Relaxed crystal structures

K2HgGeTe4 (I-42m), relaxed in r2SCAN:
{"group": "I-42m", "cell": {"a": 8.628, "c": 7.304}, "sites": [["K", "4c", 0, 0.5, 0], ["Hg", "2a", 0, 0, 0], ["Ge", "2b", 0, 0, 0.5], ["Te", "8i", 0.1686, 0.1686, 0.2778]]}
